Relaxed structures: amorphous SiO2/HfO2 with an oxide layer of 75% Gd and 25% Sc

Each slab has the added oxide between SiO2 below and HfO2 above. Learned potentials melted, quenched and relaxed it. DFT then relaxed only its middle, for up to 12 steps.

A slab (Gd6Hf24O108Sc2Si24), relaxed in r2SCAN:
164
Lattice="10.5 0 0 0 10.5 0 0 0 29" pbc="T T F"
O 7.487 4.775 5.126
O 4.785 4.361 5.236
O 6.222 2.207 5.399
O 2.153 3.563 5.596
O 9.976 4.324 5.56
O 9.567 6.902 5.592
Si 6.265 3.812 5.685
O 1.538 8.068 5.812
O 0.274 1.742 5.885
Si 8.825 5.439 5.889
O 9.984 9.557 5.981
O 6.051 10.086 5.958
O 8.296 1.01 6.052
Si 0.625 3.317 6.13
Si 3.409 4.463 6.119
O 2.889 5.972 6.14
O 4.306 8.141 6.215
Si 10.488 8.053 6.33
Si 6.728 1.001 6.382
Si 9.77 0.587 6.473
Si 2.859 7.511 6.58
Si 5.507 8.925 6.962
O 6.395 3.799 7.305
O 8.242 5.737 7.376
O 6.797 7.999 7.4
O 0.604 3.731 7.684
O 3.838 4.085 7.653
O 6.477 1.127 8.01
O 0.049 7.833 7.981
O 9.853 0.628 8.08
Si 7.15 6.618 8.193
O 2.609 7.785 8.164
Si 5.287 4.387 8.315
O 4.895 9.647 8.28
O 5.663 5.964 8.381
Si 1.292 8.144 9.004
Si 5.752 0.251 9.165
Si 0.215 3.279 9.221
O 9.133 3.418 9.332
O 1.204 9.708 9.411
Si 0.091 0.381 9.48
O 7.768 7.067 9.56
O 0.795 1.815 9.714
O 5.384 3.806 9.844
O 4.84 1.241 10.075
O 6.868 10.159 10.183
O 1.361 7.217 10.315
O 0.91 4.175 10.433
O 9.467 10.468 10.55
Gd 7.932 4.191 10.872
Si 5.309 2.531 10.957
O 9.567 6.417 11.128
Si 8.121 7.123 11.098
Si 8.068 10.182 11.298
O 6.805 2.551 11.523
Si 0.529 6.952 11.669
O 8.055 8.576 11.775
O 7.133 6.155 11.905
Si 0.566 4.134 12.02
O 4.34 2.713 12.244
O 9.542 3.607 12.306
O 0.997 5.631 12.548
O 7.942 0.505 12.645
O 0.414 8.196 12.615
O 1.513 3.28 13.054
O 0.07 1.062 13.291
Sc 8.84 1.957 13.624
O 4.957 8.256 13.712
O 2.871 1.181 13.771
Si 1.358 1.821 13.792
Si 4.184 2.255 13.816
Gd 7 7.484 13.766
O 8.905 6.25 14.428
O 5.358 1.446 14.545
Gd 10.441 7.911 14.676
O 3.82 3.557 14.751
Si 3.911 7.853 14.807
O 2.406 8.526 14.936
O 8.258 8.944 14.864
O 3.58 6.234 15.016
O 9.635 3.504 15.276
Gd 1.719 4.492 15.311
O 1.244 2.069 15.407
O 6.751 3.771 15.431
O 6.418 6.279 15.516
O 8.358 1.116 15.649
Hf 8.317 4.986 15.832
O 10.425 9.92 15.88
Si 8.792 10.048 15.922
O 0.957 6.479 16.001
Hf 4.997 4.865 16.081
Gd 2.206 10.493 16.099
Sc 6.263 1.873 16.245
O 4.381 8.147 16.405
Hf 2.56 7.089 16.945
Hf 10.211 2.399 17.049
O 3.043 5.1 17.18
O 0.889 3.96 17.324
O 8.414 6.36 17.344
Gd 6.473 7.729 17.319
O 8.146 9.5 17.321
O 5.163 3.277 17.357
O 5.326 0.481 17.469
O 1.299 1.14 17.716
O 8.689 3.714 17.734
O 2.048 8.976 17.703
O 5.481 5.771 17.909
O 8.929 1.24 18.524
O 1.877 6.742 18.86
Hf 1.659 4.706 19.037
Hf 5.23 4.193 19.183
O 10 8.047 19.21
Hf 5.123 0.903 19.32
Hf 8.697 6.404 19.272
O 7.443 7.923 19.313
Hf 8.645 9.726 19.262
O 3.578 2.382 19.361
O 6.478 2.483 19.474
O 0.3 2.804 19.473
Hf 8.47 2.936 19.516
Hf 1.375 8.594 19.493
Hf 1.785 1.468 19.563
O 3.491 4.956 19.927
O 7.211 4.958 19.867
O 10.37 5.317 19.893
O 0.216 10.346 19.936
O 3.265 10.37 19.898
O 6.879 10.444 19.941
O 1.713 3.736 21.536
O 5.216 3.733 21.534
O 8.71 3.735 21.533
O 1.718 8.986 21.54
O 5.211 8.984 21.534
O 8.712 8.984 21.537
O 1.713 1.014 21.732
O 5.211 1.012 21.733
O 8.713 1.011 21.73
O 1.714 6.264 21.731
O 5.214 6.261 21.728
O 8.714 6.263 21.731
Hf 3.463 5.149 22.017
Hf 6.962 5.149 22.017
Hf 10.463 5.151 22.018
Hf 3.462 10.399 22.022
Hf 6.961 10.399 22.019
Hf 10.463 10.4 22.021
Hf 1.713 2.486 23.121
Hf 5.213 2.487 23.121
Hf 8.712 2.487 23.118
Hf 1.715 7.735 23.123
Hf 5.214 7.736 23.119
Hf 8.713 7.736 23.122
O 3.461 1.34 23.547
O 6.963 1.341 23.543
O 10.462 1.341 23.545
O 3.464 3.781 23.492
O 6.963 3.783 23.495
O 10.46 3.783 23.492
O 3.465 6.588 23.543
O 6.964 6.59 23.543
O 10.464 6.59 23.545
O 3.466 9.031 23.498
O 6.96 9.032 23.493
O 10.462 9.032 23.496

A slab (Gd6Hf24O108Sc2Si24), relaxed in r2SCAN:
164
Lattice="10.5 0 0 0 10.5 0 0 0 29" pbc="T T F"
O 8.751 1.072 5.098
O 0.899 1.515 5.215
O 9.747 3.645 5.306
O 7.981 8.925 5.376
O 6.188 0.344 5.576
O 3.649 1.097 5.63
O 9.071 6.394 5.582
Si 9.928 2.061 5.686
Si 7.746 10.481 5.816
O 7.373 4.471 5.955
Si 8.949 4.845 6.088
Si 2.13 1.106 6.214
Si 8.864 7.868 6.257
O 10.311 8.581 6.336
Si 5.07 1.144 6.428
O 5.533 2.681 6.595
O 1.906 10.106 6.79
Si 6.373 3.944 7.105
O 9.815 1.931 7.315
O 2.064 2.247 7.347
O 8.029 0.079 7.421
O 5.334 5.141 7.446
Si 0.784 9.171 7.473
O 9.45 4.824 7.644
O 8.181 7.773 7.742
O 4.922 0.519 7.929
O 1.421 7.861 8.159
Si 9.256 0.728 8.254
O 7.304 3.575 8.399
O 10.433 10.126 8.486
O 3.167 4.187 8.595
Si 4.35 5.271 8.715
Si 2.384 2.801 8.81
O 3.718 6.763 8.794
Si 8.491 4.565 8.938
Si 2.145 7.014 9.302
Si 8.195 7.421 9.318
O 7.704 5.88 9.388
Si 4.369 0.563 9.456
O 8.725 1.403 9.601
O 3.449 1.879 9.621
O 1.067 3.032 9.637
O 1.262 5.697 9.659
O 3.371 9.87 9.952
O 5.074 5.017 10.142
O 9.57 7.713 10.058
O 9.49 4.287 10.18
O 6.98 8.097 10.206
Si 0.59 4.389 10.351
O 5.637 0.514 10.467
O 2.016 7.863 10.703
Si 8.832 1.553 11.207
Si 2.686 9.245 11.288
O 10.424 1.48 11.511
O 7.973 0.218 11.739
Si 4.838 5.268 11.716
Si 6.854 7.727 11.779
Si 6.348 0.113 11.852
O 1.061 4.335 11.898
O 1.28 9.93 11.885
O 3.312 5.817 12.046
Gd 10.356 8.006 12.045
O 8.222 2.738 12.067
O 5.75 6.575 12.161
O 6.182 9.082 12.432
Si 1.01 0.948 12.592
O 5.061 3.936 12.557
O 8.218 7.565 12.614
O 3.578 9.02 12.554
O 2.451 1.641 12.729
Si 2.024 5.219 12.884
O 5.625 1.002 13.027
O 1.006 6.45 13.279
Sc 3.956 2.66 13.541
O 0.172 0.931 13.976
O 2.685 4.293 14.054
Gd 8.748 2.543 14.192
Gd 4.481 7.917 14.151
O 10.158 8.62 14.281
Si 5.938 0.683 14.664
O 7.565 0.751 14.776
Gd 7.91 8.642 14.813
O 6.38 7.087 15.007
O 5.509 9.689 15.055
O 5.017 1.899 15.246
O 2.759 7.003 15.209
O 8.106 4.355 15.324
Hf 0.663 7.145 15.27
O 0.751 5.247 15.921
Gd 10.459 0.083 16.055
O 9.984 2.556 16.081
Sc 2.999 5.125 16.101
O 8.973 6.809 16.178
O 5.121 4.795 16.285
Hf 6.912 5.68 16.281
O 1.095 8.533 16.694
O 8.813 9.353 16.74
Hf 9.645 4.353 16.776
O 2.675 3.394 17.037
Gd 5.067 2.734 17.443
O 7.773 4.582 17.942
O 6.702 1.376 17.989
O 3.037 6.124 18.016
O 0.437 0.854 18.091
O 7.074 6.989 18.112
Hf 8.961 7.868 18.078
O 0.015 6.38 18.228
O 3.432 1.444 18.359
Hf 1.811 7.722 18.417
Hf 1.655 2.527 18.457
O 10.387 3.686 18.583
O 3.183 8.975 19.01
O 5.243 4.212 19.222
O 0.202 8.688 19.241
O 8.354 9.474 19.346
Hf 7.138 0.52 19.617
Hf 6.905 5.555 19.56
Hf 10.274 0.018 19.781
Hf 3.47 0.179 19.829
O 2.049 3.965 19.844
Hf 0.201 5.225 19.829
Hf 3.641 5.292 19.761
O 8.787 6.179 20.215
O 5.263 0.92 20.321
O 1.661 1.066 20.281
O 8.803 1.384 20.283
O 1.776 6.539 20.267
O 5.221 6.518 20.302
O -0.001 0.008 21.918
O 3.501 0.003 21.916
O 7.005 0.001 21.917
O 0.007 5.258 21.923
O 3.499 5.251 21.921
O 7 5.252 21.919
O 0.002 2.536 22.109
O 3.502 2.529 22.113
O 7.004 2.528 22.112
O 0.004 7.784 22.112
O 3.502 7.778 22.115
O 7.003 7.778 22.113
Hf 1.75 1.417 22.399
Hf 5.251 1.415 22.4
Hf 8.754 1.416 22.402
Hf 1.752 6.665 22.407
Hf 5.252 6.665 22.404
Hf 8.754 6.667 22.403
Hf 0.003 4.002 23.504
Hf 3.501 4 23.504
Hf 7.003 4 23.502
Hf 0.003 9.254 23.502
Hf 3.503 9.251 23.501
Hf 7.004 9.251 23.502
O 1.751 0.046 23.871
O 5.252 0.044 23.873
O 8.751 0.044 23.877
O 1.75 2.852 23.928
O 5.253 2.852 23.927
O 8.754 2.853 23.93
O 1.752 5.295 23.883
O 5.25 5.293 23.876
O 8.749 5.294 23.874
O 1.752 8.105 23.931
O 5.253 8.103 23.927
O 8.754 8.103 23.93

A slab (Gd6Hf24O108Sc2Si24), relaxed in r2SCAN:
164
Lattice="10.5 0 0 0 10.5 0 0 0 30" pbc="T T F"
O 8.5 3.417 5.282
O 6.526 1.433 5.8
Si 7.221 2.867 6.201
O 3.839 0.305 6.37
O 5.876 3.805 6.414
Si 9.366 3.855 6.671
Si 5.399 0.698 6.766
O 9.153 5.465 6.824
O 0.466 3.497 6.891
O 6.089 9.77 7.034
O 1.533 9.385 7.221
Si 2.679 0.043 7.517
O 3.312 3.668 7.514
O 8.234 2.994 7.553
O 7.688 7.738 7.612
O 1.906 1.447 7.749
Si 4.943 3.433 7.725
Si 1.785 3.06 7.816
Si 8.811 6.591 7.944
O 5.182 1.82 7.957
O 10.291 7.312 8.137
Si 6.584 8.789 8.201
Si 1.046 8.331 8.4
O 2.461 7.602 8.843
O 5.242 8.067 8.824
O 5.672 4.279 8.904
O 3.459 9.999 8.863
O 8.081 5.749 9.142
O 1.367 3.552 9.313
O 7.314 9.8 9.25
Si 3.756 8.474 9.395
O 0.505 9.265 9.614
Gd 7.304 4.168 10.224
Si 1.615 4.105 10.823
Si 7.334 10.071 10.837
O 0.631 5.383 10.861
O 9.563 7.584 10.925
O 3.137 4.672 11.036
O 3.83 8.419 10.992
Si 10.135 9.094 10.95
O 8.9 10.109 11.184
O 6.704 0.991 11.328
O 4.761 2.667 11.41
O 6.433 8.931 11.593
Si 10.025 6.218 11.668
O 5.805 5.052 11.828
Si 4.425 4.211 11.878
O 8.716 5.341 11.886
O 1.316 3.04 12.032
Si 4.878 9.018 12.057
Si 5.408 1.438 12.226
O 4.513 0.08 12.33
O 0.5 9.283 12.306
O 7.563 3.109 12.677
O 0.275 6.733 13.044
Sc 7.378 5.172 13.338
O 4.622 8.155 13.379
O 3.998 4.085 13.484
Si 0.547 8.252 13.539
O 9.934 1.974 13.596
Si 0.992 2.548 13.591
O 5.4 1.894 13.82
Si 8.504 2.701 13.918
O 2.009 8.456 14.157
O 2.042 1.515 14.258
O 7.577 6.993 14.324
Si 5.074 3.351 14.537
Si 3.535 8.069 14.549
O 0.899 3.834 14.612
O 8.743 4.117 14.719
O 9.904 8.489 14.713
O 7.467 9.701 14.803
O 6.138 4.488 14.906
Si 8.254 8.301 15.009
O 7.762 1.791 15.07
O 3.5 6.646 15.256
Gd 2.629 4.622 15.617
Gd 3.583 0.814 15.746
O 4.191 2.992 15.827
O 3.944 9.028 15.791
Si 7.386 0.44 15.909
Gd 7 6 16.537
O 5.872 0.474 16.578
Gd 9.939 3.403 16.613
O 8.251 7.89 16.571
O 8.575 0.319 16.985
O 1.741 6.217 17.087
Gd 10.435 7.633 17.176
O 1.488 3.704 17.262
O 9 5.329 17.285
Hf 3.329 7.567 17.298
O 4.873 6.115 17.42
O 1.753 8.895 17.439
O 3.375 0.761 17.962
Hf 5.32 0.203 18.646
O 10.466 1.197 18.738
O 4.199 8.855 18.668
O 6.994 1.436 18.809
Hf 1.623 4.967 18.83
O 10.034 9.092 18.807
Sc 1.606 10.451 18.834
O 7.018 6.582 18.871
O 6.929 9.402 18.924
Hf 8.62 0.178 19.025
O 10.212 3.893 19.003
O 3.529 4.063 18.967
O 6.855 4.145 18.951
Hf 5.173 5.365 19.286
O 0.124 6.474 19.261
O 2.986 6.597 19.306
Hf 8.666 5.349 19.382
O 4.994 1.544 20.202
O 1.844 1.485 20.403
Hf 0.01 2.498 20.41
Hf 6.903 2.691 20.388
Hf 6.907 8.037 20.39
Hf 3.422 2.735 20.477
Hf 3.633 8.118 20.469
Hf 10.246 8.065 20.492
O 8.709 1.573 20.589
O 5.219 6.816 20.669
O 1.694 9.034 20.672
O 1.631 4.073 20.824
O 8.619 6.861 20.75
O 8.55 4.073 20.946
O 5.205 9.367 20.945
O 8.659 9.38 20.904
O 5.179 4.016 20.951
O 3.413 8.153 22.545
O 6.913 8.157 22.549
O 3.412 2.901 22.554
O 6.909 2.905 22.556
O 10.415 2.909 22.552
O 10.413 8.158 22.553
O 3.414 0.18 22.747
O 6.915 0.184 22.742
O 10.415 0.185 22.739
O 3.413 5.427 22.741
O 6.914 5.432 22.744
O 10.412 5.436 22.75
Hf 1.66 4.317 23.036
Hf 5.163 4.312 23.035
Hf 8.664 4.319 23.037
Hf 1.663 9.567 23.031
Hf 5.165 9.566 23.031
Hf 8.665 9.568 23.032
Hf 6.914 1.65 24.137
Hf 3.414 1.65 24.138
Hf 10.415 1.652 24.134
Hf 3.414 6.9 24.129
Hf 6.914 6.903 24.132
Hf 10.414 6.906 24.138
O 1.66 2.944 24.51
O 5.159 2.945 24.514
O 8.665 2.944 24.508
O 1.666 8.196 24.504
O 5.163 8.195 24.503
O 8.663 8.197 24.505
O 1.662 0.502 24.56
O 5.166 0.503 24.559
O 8.665 0.502 24.56
O 1.666 5.755 24.561
O 5.163 5.754 24.555
O 8.661 5.755 24.566

A slab (Gd6Hf24O108Sc2Si24), relaxed in r2SCAN:
164
Lattice="10.5 0 0 0 10.5 0 0 0 29" pbc="T T F"
O 8.848 3.365 5.248
O 1.021 2.878 5.268
O 9.662 0.844 5.399
O 3.728 3.622 5.434
O 8.934 8.699 5.395
O 1.872 5.429 5.455
O 8.555 5.945 5.478
O 5.6 1.878 5.736
O 6.349 4.383 5.73
Si 10.038 2.383 5.788
Si 2.183 3.877 5.863
Si 7.954 4.515 5.994
O 3.03 7.819 6.082
Si 8.817 10.15 6.13
Si 5.149 3.364 6.182
Si 9.135 7.288 6.197
O 7.244 10.468 6.247
O 4.617 9.996 6.25
Si 1.817 6.752 6.41
O 0.26 7.228 6.375
Si 5.798 0.552 6.627
Si 4.233 8.568 6.917
O 5.679 7.827 7.112
O 10.024 2.492 7.416
O 2.139 3.711 7.484
O 8.171 4.303 7.609
O 8.223 7.359 7.556
O 9.385 9.998 7.631
O 4.959 3.397 7.809
O 2.187 6.271 7.921
O 5.723 0.973 8.209
Si 6.803 7.678 8.281
Si 9.48 3.697 8.358
O 3.749 8.803 8.431
O 1.15 9.013 8.429
O 0.044 4.913 8.46
Si 1.66 4.864 8.517
Si 10.202 9.527 8.913
Si 5.305 2.404 9.037
O 6.455 6.275 9.131
Si 2.459 8.707 9.38
O 7.005 8.818 9.467
O 10.475 0.4 9.768
O 9.159 3.21 9.843
O 6.144 3.6 9.869
O 2.155 4.682 10.012
O 9.482 8.522 9.951
O 4.241 1.928 10.141
Si 5.91 5.203 10.232
O 2.362 7.357 10.296
O 2.59 9.932 10.397
O 4.405 5.72 10.584
Si 2.848 5.907 10.829
Si 8.079 8.886 10.751
Si 10.096 0.469 11.327
Si 9.535 3.372 11.392
O 8.511 10.458 11.403
O 10.31 4.753 11.712
O 6.598 5.324 11.696
Si 4.194 1.959 11.797
O 10.236 1.992 11.875
O 7.784 8.047 12.042
Si 2.327 10.158 11.961
O 8.156 3.302 12.246
O 0.664 10.116 12.231
O 2.843 1.146 12.294
O 3.957 3.448 12.349
O 5.488 1.221 12.396
O 2.219 5.716 12.356
O 2.932 8.982 12.841
Si 7.255 4.543 12.916
Si 0.609 5.569 12.888
O 0.219 7.104 13.213
Gd 7.35 1.317 13.421
O 8.248 5.528 13.694
O 6.568 3.606 14.058
Gd 3.07 4.23 14.07
Gd 8.733 7.826 14.076
O 0.697 4.585 14.184
Sc 1.74 8.295 14.206
O 8.258 9.995 14.479
O 4.752 5.449 14.869
O 8.665 2.11 15.213
O 4.063 2.621 15.414
Gd 9.064 4.302 15.412
O 2.199 6.722 15.383
O 2.92 9.889 15.522
O 0.385 8.861 15.599
O 6.248 0.841 15.719
Sc 5.603 3.96 15.845
O 9.175 6.552 15.851
Hf 4.305 0.806 16.134
Hf 8.237 0.433 16.224
Gd 4.101 6.91 16.363
O 7.322 4.436 16.883
Gd 0.444 6.828 16.866
Hf 1.381 10 16.907
O 10.211 0.714 17.169
O 2.543 1.19 17.247
O 8.033 9.116 17.242
O 5.03 8.673 17.321
O 4.317 4.939 17.422
O 9.951 4.756 17.738
O 2.338 8.39 17.82
O 4.875 1.299 18.162
O 7.983 1.443 18.265
O 10.352 8.433 18.416
Hf 7.889 4.868 18.706
O 6.402 6.274 18.93
Hf 10.001 1.328 19.043
Hf 8.394 8.541 18.98
Hf 2.882 1.437 19.137
O 1.257 0.026 19.216
O 1.184 2.696 19.154
Hf 4.995 8.569 19.209
Hf 4.859 4.943 19.28
O 1.292 6.315 19.254
Hf 6.402 1.397 19.371
O 6.446 3.544 19.378
Hf 0.436 4.534 19.421
O 6.571 9.777 19.535
Hf 1.455 8.328 19.561
O 8.888 6.528 19.722
O 3.743 3.199 19.844
O 9.191 3.33 19.783
O 3.935 6.795 19.804
O 3.699 10.03 19.83
O 9.129 10.2 19.877
O 5.161 1.409 21.428
O 10.408 1.406 21.408
O 5.159 4.907 21.427
O 10.409 4.901 21.412
O 5.161 8.403 21.426
O 10.409 8.406 21.41
O 2.633 1.405 21.615
O 7.88 1.402 21.612
O 2.634 4.901 21.618
O 7.879 4.903 21.605
O 2.635 8.406 21.617
O 7.88 8.402 21.602
Hf 3.751 3.153 21.913
Hf 8.997 3.153 21.89
Hf 3.752 6.654 21.91
Hf 8.999 6.652 21.89
Hf 3.749 10.155 21.91
Hf 8.997 10.152 21.889
Hf 1.156 1.402 22.998
Hf 6.416 1.401 23.009
Hf 1.16 4.9 23
Hf 6.416 4.902 23.007
Hf 1.16 8.403 22.998
Hf 6.418 8.4 23.005
O 2.308 3.15 23.434
O 5.122 3.157 23.387
O 7.564 3.154 23.423
O 10.366 3.152 23.365
O 2.307 6.653 23.427
O 5.12 6.654 23.386
O 7.565 6.652 23.421
O 10.367 6.653 23.364
O 7.564 10.147 23.423
O 2.305 10.153 23.431
O 5.12 10.155 23.382
O 10.364 10.158 23.364

A slab (Gd6Hf24O108Sc2Si24), relaxed in r2SCAN:
164
Lattice="10.5 0 0 0 10.5 0 0 0 29" pbc="T T F"
O 0.058 4.29 5.128
O 0.013 8.662 5.12
O 9.067 2.102 5.237
O 8.322 10.027 5.199
O 1.52 6.485 5.371
O 8.272 7.332 5.394
O 6.614 1.457 5.518
O 2.605 4.09 5.493
O 2.578 8.879 5.46
O 8.034 4.657 5.59
Si 9.26 3.594 5.797
Si 1.286 8.006 5.848
Si 9.034 8.709 5.769
Si 8.101 0.973 5.873
Si 1.323 4.971 5.868
O 4.821 10.1 5.883
O 4.25 2.17 5.977
O 4.728 7.453 6.014
O 4.949 4.838 6.316
Si 3.943 8.838 6.31
Si 5.319 1.043 6.373
Si 3.852 3.66 6.405
Si 8.076 6.075 6.397
Si 5.199 6.271 7.02
O 6.773 6.34 7.281
O 9.481 3.463 7.414
O 9.126 8.83 7.394
O 8.233 0.871 7.495
O 1.112 4.947 7.496
O 9.29 6.03 7.479
O 1.049 8.034 7.461
O 3.565 8.89 7.889
O 5.707 0.946 7.963
O 3.523 3.583 7.965
Si 10.117 4.784 8.118
Si 10.39 8.672 8.397
O 4.507 6.543 8.467
Si 7.152 0.854 8.714
O 1.491 1.993 8.742
O 0.324 10.11 9.006
Si 2.701 3.045 9.204
O 7.171 9.866 9.398
Si 3.717 8.885 9.479
O 10.324 7.609 9.588
O 6.605 4.421 9.731
O 10.189 4.828 9.723
Si 0.786 0.93 9.839
O 4.005 10.424 9.779
O 7.166 1.845 9.984
O 2.196 4.361 9.971
Sc 5.709 6.122 10.014
O 3.665 2.37 10.309
O 2.4 8.32 10.333
O 5.074 8.287 10.255
O 7.376 7.378 10.481
Si 6.654 8.816 10.491
Si 7.11 3.3 10.734
O 10.105 1.457 10.775
Si 0.919 4.805 10.802
Si 0.902 7.763 10.771
O 1.901 0.517 10.983
Si 3.498 0.899 10.954
O 1.318 6.307 11.371
O 8.489 3.511 11.492
O 4.643 5.609 11.787
O 10.487 8.392 11.941
O 6.923 9.324 12.02
O 6.041 3.219 12.059
O 0.652 3.991 12.121
O 4.322 0.686 12.281
Hf 9.83 2.53 12.492
O 7.067 5.655 12.574
Si 5.746 4.748 12.671
Gd 8.204 7.45 12.732
Gd 6.313 0.698 13.052
Gd 3.098 6.821 13.097
O 1.063 1.481 13.402
O 8.54 1.246 13.508
Gd 0.339 9.825 13.519
O 2.176 8.692 14.047
O 5.239 4.667 14.217
O 2.228 5.406 14.234
O 9.815 3.501 14.409
O 9.068 8.892 14.469
O 5.631 9.914 14.706
Si 1.718 1.462 14.886
O 7.4 6.811 14.981
O 4.323 7.442 15.037
O 3.067 0.618 15.082
Hf 0.652 4.792 15.104
O 10.143 6.473 15.186
Hf 5.674 6.104 15.487
O 0.514 0.52 15.619
Gd 8.874 1.922 15.649
O 1.826 2.921 15.566
Hf 3.366 9.226 15.6
Hf 8.884 7.717 16.019
Si 6.195 10.001 16.209
O 7.044 0.829 16.49
O 7.71 3.506 16.773
O 6.975 8.672 16.844
O 0.959 4.707 17.132
O 4.825 9.784 17.115
O 2.091 8.869 17.167
O 5.828 5.712 17.39
Hf 2.296 3.132 17.596
Hf 0.594 0.011 17.695
O 9.595 1.275 17.727
O 9.579 8.862 17.686
O 9.082 6.225 17.841
O 2.115 1.233 17.877
O 3.931 3.992 18.012
Hf 7.557 4.849 18.111
O 4.17 7.548 18.546
Gd 7.675 1.699 18.66
Hf 5.819 8.638 18.655
Hf 0.086 5.019 18.932
O 9.092 3.828 19.025
Sc 4.369 5.518 19.101
Hf 2.324 8.147 19.142
O 7.107 7.235 19.153
Hf 9.02 7.812 19.303
O 1.539 3.611 19.395
O 6.484 10.322 19.401
O 6.528 3.69 19.456
O 1.079 9.76 19.509
O 0.36 7.042 19.591
O 2.587 6.252 19.951
O 8.253 1.121 20.695
O 3.256 9.092 20.735
O 0.421 1.527 20.919
O 0.131 4.867 21.033
O 8.329 5.882 21.02
O 4.912 5.096 21.136
O 8.501 8.713 21.075
O 5.816 8.471 21.217
Hf 1.419 3.265 21.381
Hf 6.403 3.578 21.402
Hf 1.705 10.42 21.417
Hf 6.845 10.316 21.484
O 5.709 1.656 21.557
Hf 1.311 6.527 21.639
O 0.853 8.496 21.753
O 2.732 1.816 21.908
Hf 6.983 7 22.164
Hf 9.403 1.501 22.327
O 8.037 2.996 22.449
O 2.347 4.722 22.387
Hf 9.192 4.809 22.544
Hf 4.191 8.636 22.62
O 2.895 7.05 22.846
Hf 9.576 8.78 22.786
O 0.224 0.052 22.938
O 6.913 5.072 22.851
Hf 4.318 1.407 22.99
O -0.001 3.19 22.97
Hf 4.201 5.309 22.951
O 10.275 6.469 23.03
O 8.225 10.458 22.993
O 2.996 10.198 23.15
O 5.509 10.217 23.11
O 5.28 7.022 23.384
O 4.649 3.357 23.465
O 8.042 7.758 23.557

A slab (Gd6Hf24O108Sc2Si24), relaxed in r2SCAN:
164
Lattice="10.5 0 0 0 10.5 0 0 0 29" pbc="T T F"
O 4.976 3.59 5.19
O 7.311 4.863 5.241
O 5.118 6.359 5.25
O 6.064 8.851 5.302
O 5.819 0.955 5.391
O 8.28 0.032 5.522
O 8.697 2.614 5.496
O 0.345 1.408 5.569
O 3.318 1.573 5.668
Si 5.746 4.946 5.706
Si 4.845 2.131 5.942
O 3.46 8.271 5.905
Si 6.719 10.214 5.927
O 9.864 5.05 5.999
Si 5.002 7.804 5.98
Si 9.296 1.217 6.072
Si 8.514 4.124 6.054
Si 1.825 1.175 6.246
O 1.703 10.051 6.252
O 1.164 7.209 6.457
Si 2.095 8.552 6.732
Si 0.31 5.913 7.031
O 5.679 4.941 7.339
O 1.847 2.175 7.534
O 5.481 2.404 7.452
O 7.958 3.794 7.55
O 5.318 7.782 7.58
O 6.62 9.999 7.564
O 9.252 0.925 7.702
O 1.253 4.799 7.763
Si 6.4 3.652 8.023
O 9.771 6.56 8.056
O 2.117 8.838 8.33
Si 1.799 3.466 8.512
Si 5.643 9.071 8.513
O 8.858 8.914 8.73
O 4.357 10.012 8.831
Si 9.178 10.465 8.973
Si 9.443 7.487 9.341
Si 2.836 9.846 9.434
O 0.196 0.072 9.511
O 3.132 3.547 9.474
O 0.675 2.9 9.567
O 6.432 3.663 9.583
O 2.397 0.866 9.975
O 6.157 8.619 9.978
O 8.258 0.626 10.132
Si 0.849 1.404 10.183
O 8.327 6.687 10.189
O 0.259 7.712 10.271
O 2.559 8.998 10.778
O 3.763 5.454 10.895
Si 3.562 3.843 11.04
Si 6.575 3.631 11.148
Si 1.293 8.224 11.416
Si 8.741 1.35 11.511
O 10.387 1.576 11.517
O 7.752 2.644 11.638
O 5.034 3.266 11.637
Si 5.948 8.592 11.596
Si 7.968 6.327 11.746
O 6.868 5.078 11.792
O 4.572 7.781 12.016
Si 3.612 6.468 12.141
O 2.523 3.364 12.197
O 2.03 6.924 12.159
O 7.074 7.604 12.281
O 5.969 9.994 12.337
O 9.217 6.01 12.623
O 0.571 8.906 12.664
O 8.578 0.459 12.822
O 4.095 5.727 13.467
Si 2.089 3.33 13.848
Gd 0.306 6.757 13.944
Hf 6.927 0.248 14.008
O 1.385 1.884 14.244
Gd 5.438 3.88 14.164
O 1.369 4.721 14.227
Gd 10.462 10.458 14.214
O 6.178 1.918 14.45
Gd 5.465 7.223 14.559
O 3.435 3.176 14.817
O 9.508 8.274 14.903
O 6.545 9.101 15.091
O 6.32 5.466 15.27
O 8.538 0.267 15.384
O 1.578 7.2 15.667
O 3.662 10.443 15.947
O 1.104 10.334 16.117
Hf 2.44 1.51 16.168
O 4.032 7.127 16.156
Hf 8.311 9.01 16.237
Sc 2.357 5.408 16.334
Hf 2.665 8.719 16.566
O 1.602 3.466 16.658
O 6.897 8.598 17.692
O 4.157 1.852 17.922
O 9.398 9.036 17.935
O 6.874 1.768 18.012
O 9.567 4.806 17.992
O 4.542 4.857 17.971
O 1.7 1.4 18.065
Gd 5.375 6.961 18.102
O 4.105 8.769 18.072
Gd 5.579 10.451 18.127
O 9.72 1.661 18.181
O 1.94 5.635 18.227
O 1.597 8.71 18.242
Hf 0.388 3.376 18.316
Hf 5.603 3.235 18.507
Hf 0.402 10.363 18.526
O 7.204 6.708 19.362
Hf 8.264 1.649 19.584
O 7.171 3.669 19.625
Hf 3.155 5.024 19.618
Hf 8.24 8.568 19.573
Hf 2.963 1.597 19.687
O 1.89 3.393 19.713
Hf 8.591 5.239 19.652
O 7.175 10.331 19.69
Sc 2.982 8.858 19.761
O 4.072 6.848 20.012
O 1.758 0.002 20.056
O 4.349 0.018 20.062
O 4.417 3.303 20.124
O 9.62 10.39 20.12
O 9.663 3.369 20.162
O 9.6 6.984 20.164
O 3.177 1.659 21.775
O 8.428 1.654 21.774
O 3.179 5.151 21.77
O 8.426 5.156 21.77
O 3.176 8.668 21.767
O 8.425 8.667 21.766
O 0.452 1.657 21.973
O 5.702 1.653 21.963
O 5.7 5.149 21.97
O 0.449 5.154 21.967
O 0.45 8.658 21.963
O 5.699 8.653 21.967
Hf 4.584 3.4 22.261
Hf 9.836 3.403 22.261
Hf 4.589 6.902 22.257
Hf 9.837 6.907 22.254
Hf 4.583 10.404 22.256
Hf 9.833 10.407 22.258
Hf 1.92 1.655 23.361
Hf 7.167 1.651 23.356
Hf 1.922 5.154 23.352
Hf 7.172 5.15 23.355
Hf 1.921 8.658 23.351
Hf 7.172 8.655 23.352
O 3.212 3.405 23.733
O 8.459 3.405 23.729
O 3.213 6.907 23.722
O 8.464 6.908 23.723
O 3.21 10.407 23.729
O 8.459 10.403 23.731
O 0.771 3.408 23.787
O 6.019 3.399 23.785
O 0.774 6.906 23.775
O 6.025 6.901 23.782
O 0.768 10.404 23.785
O 6.016 10.404 23.781
